Relaxed crystal structures

Ta14NbRh (Cmmm), relaxed in r2SCAN:
{"group": "Cmmm", "cell": {"a": 6.558, "b": 9.314, "c": 9.266}, "sites": [["Ta", "2a", 0, 0, 0], ["Ta", "2b", 0.5, 0, 0], ["Ta", "4e", 0.25, 0.25, 0], ["Ta", "4f", 0.25, 0.25, 0.5], ["Ta", "8n", 0, 0.2511, 0.2485], ["Ta", "8o", 0.2501, 0, 0.2556], ["Nb", "2c", 0.5, 0, 0.5], ["Rh", "2d", 0, 0, 0.5]]}

Mn2NbAl (Fm-3m), relaxed in PBEsol:
{"group": "Fm-3m", "cell": {"a": 5.929}, "sites": [["Mn", "8c", 0.25, 0.25, 0.25], ["Nb", "4b", 0.5, 0.5, 0.5], ["Al", "4a", 0, 0, 0]]}

Mn2NbSn (Fm-3m), relaxed in r2SCAN:
{"group": "Fm-3m", "cell": {"a": 6.425}, "sites": [["Mn", "8c", 0.25, 0.25, 0.25], ["Nb", "4b", 0.5, 0.5, 0.5], ["Sn", "4a", 0, 0, 0]]}

Mn2NbSb (I4/mmm), relaxed in r2SCAN:
{"group": "I4/mmm", "cell": {"a": 4.094, "c": 8.217}, "sites": [["Mn", "4d", 0, 0.5, 0.25], ["Nb", "2a", 0, 0, 0], ["Sb", "2b", 0, 0, 0.5]]}

Nb3MoMn8Sn4 (Pm-3m), relaxed in r2SCAN:
{"group": "Pm-3m", "cell": {"a": 6.411}, "sites": [["Mn", "8g", 0.2478, 0.2478, 0.2478], ["Mo", "1a", 0, 0, 0], ["Nb", "3c", 0, 0.5, 0.5], ["Sn", "1b", 0.5, 0.5, 0.5], ["Sn", "3d", 0.5, 0, 0]]}

TaNbMn4Sn2 (P4/mmm), relaxed in r2SCAN:
{"group": "P4/mmm", "cell": {"a": 4.528, "c": 6.404}, "sites": [["Mn", "4i", 0, 0.5, 0.2482], ["Ta", "1a", 0, 0, 0], ["Nb", "1d", 0.5, 0.5, 0.5], ["Sn", "1b", 0, 0, 0.5], ["Sn", "1c", 0.5, 0.5, 0]]}

Ti3NbFe8Sn4 (Pm-3m), relaxed in r2SCAN:
{"group": "Pm-3m", "cell": {"a": 6.153}, "sites": [["Fe", "8g", 0.2502, 0.2502, 0.2502], ["Nb", "1a", 0, 0, 0], ["Ti", "3c", 0, 0.5, 0.5], ["Sn", "1b", 0.5, 0.5, 0.5], ["Sn", "3d", 0.5, 0, 0]]}

Ti3NbCo8Al4 (Pm-3m), relaxed in PBEsol:
{"group": "Pm-3m", "cell": {"a": 5.799}, "sites": [["Co", "8g", 0.2513, 0.2513, 0.2513], ["Nb", "1a", 0, 0, 0], ["Ti", "3c", 0, 0.5, 0.5], ["Al", "1b", 0.5, 0.5, 0.5], ["Al", "3d", 0.5, 0, 0]]}

Ti3NbFe6Sb4 (Cmm2), relaxed in r2SCAN:
{"group": "Cmm2", "cell": {"a": 8.47, "b": 8.489, "c": 6.091}, "sites": [["Nb", "2a", 0, 0, 0.005], ["Ti", "2b", 0, 0.5, 0.0087], ["Ti", "4c", 0.25, 0.25, 0.5261], ["Sb", "2a", 0, 0, 0.5222], ["Sb", "2b", 0, 0.5, 0.5288], ["Sb", "4c", 0.25, 0.25, 1.0072], ["Fe", "4d", 0.2493, 0, 0.2651], ["Fe", "4e", 0, 0.2524, 0.2693], ["Fe", "4e", 0, 0.248, 0.7679]]}

Nb4Mn8Sn3Ge (Pm-3m), relaxed in r2SCAN:
{"group": "Pm-3m", "cell": {"a": 6.365}, "sites": [["Mn", "8g", 0.2431, 0.2431, 0.2431], ["Ge", "1a", 0, 0, 0], ["Sn", "3c", 0, 0.5, 0.5], ["Nb", "1b", 0.5, 0.5, 0.5], ["Nb", "3d", 0.5, 0, 0]]}

TaNb3Mn8Sn4 (Pm-3m), relaxed in r2SCAN:
{"group": "Pm-3m", "cell": {"a": 6.414}, "sites": [["Mn", "8g", 0.249, 0.249, 0.249], ["Ta", "1a", 0, 0, 0], ["Nb", "3c", 0, 0.5, 0.5], ["Sn", "1b", 0.5, 0.5, 0.5], ["Sn", "3d", 0.5, 0, 0]]}

TaNb3Mn8Sn4 (Pm-3m), relaxed in PBEsol:
{"group": "Pm-3m", "cell": {"a": 6.103}, "sites": [["Mn", "8g", 0.2498, 0.2498, 0.2498], ["Ta", "1a", 0, 0, 0], ["Nb", "3c", 0, 0.5, 0.5], ["Sn", "1b", 0.5, 0.5, 0.5], ["Sn", "3d", 0.5, 0, 0]]}

TaNb7Mn16Sn8 (Fm-3m), relaxed in r2SCAN:
{"group": "Fm-3m", "cell": {"a": 12.84}, "sites": [["Ta", "4a", 0, 0, 0], ["Nb", "4b", 0.5, 0.5, 0.5], ["Nb", "24d", 0, 0.25, 0.25], ["Sn", "24e", 0.2503, 0, 0], ["Sn", "8c", 0.25, 0.25, 0.25], ["Mn", "32f", 0.1244, 0.1244, 0.1244], ["Mn", "32f", 0.3749, 0.3749, 0.3749]]}

TaNb7Mn16Sn8 (Pmm2), relaxed in r2SCAN:
{"group": "Pmm2", "cell": {"a": 9.168, "b": 6.072, "c": 9.76}, "sites": [["Ta", "1a", 0, 0, 0.8662], ["Nb", "1c", 0.5, 0, 0.8644], ["Nb", "1b", 0, 0.5, 0.3653], ["Nb", "1d", 0.5, 0.5, 0.3643], ["Nb", "2e", 0.2496, 0, 0.1347], ["Nb", "2f", 0.2502, 0.5, 0.6353], ["Sn", "1a", 0, 0, 0.341], ["Sn", "1c", 0.5, 0, 0.3407], ["Sn", "1b", 0, 0.5, 0.841], ["Sn", "1d", 0.5, 0.5, 0.8414], ["Sn", "2e", 0.2501, 0, 0.6591], ["Sn", "2f", 0.2497, 0.5, 0.1586], ["Mn", "2g", 0, 0.2486, 0.0947], ["Mn", "2h", 0.5, 0.2486, 0.0948], ["Mn", "2g", 0, 0.2503, 0.5971], ["Mn", "2h", 0.5, 0.2514, 0.595], ["Mn", "4i", 0.2488, 0.2479, 0.9042], ["Mn", "4i", 0.2497, 0.2513, 0.4049]]}

TaNb7Mn16Sn8 (I4mm), relaxed in r2SCAN:
{"group": "I4mm", "cell": {"a": 9.174, "c": 12.774}, "sites": [["Sn", "2a", 0, 0, 0.003], ["Ta", "2a", 0, 0, 0.2339], ["Nb", "2a", 0, 0, 0.4917], ["Sn", "2a", 0, 0, 0.7325], ["Sn", "8c", 0.2581, 0.2581, -0.0105], ["Sn", "4b", 0, 0.5, 0.2492], ["Nb", "4b", 0, 0.5, -0.0094], ["Nb", "8c", 0.2548, 0.2548, 0.2417], ["Mn", "8d", 0.2575, 0, 0.1216], ["Mn", "8d", 0.2327, 0, 0.3553], ["Mn", "8d", 0.2583, 0, 0.617], ["Mn", "8d", 0.246, 0, 0.8679]]}
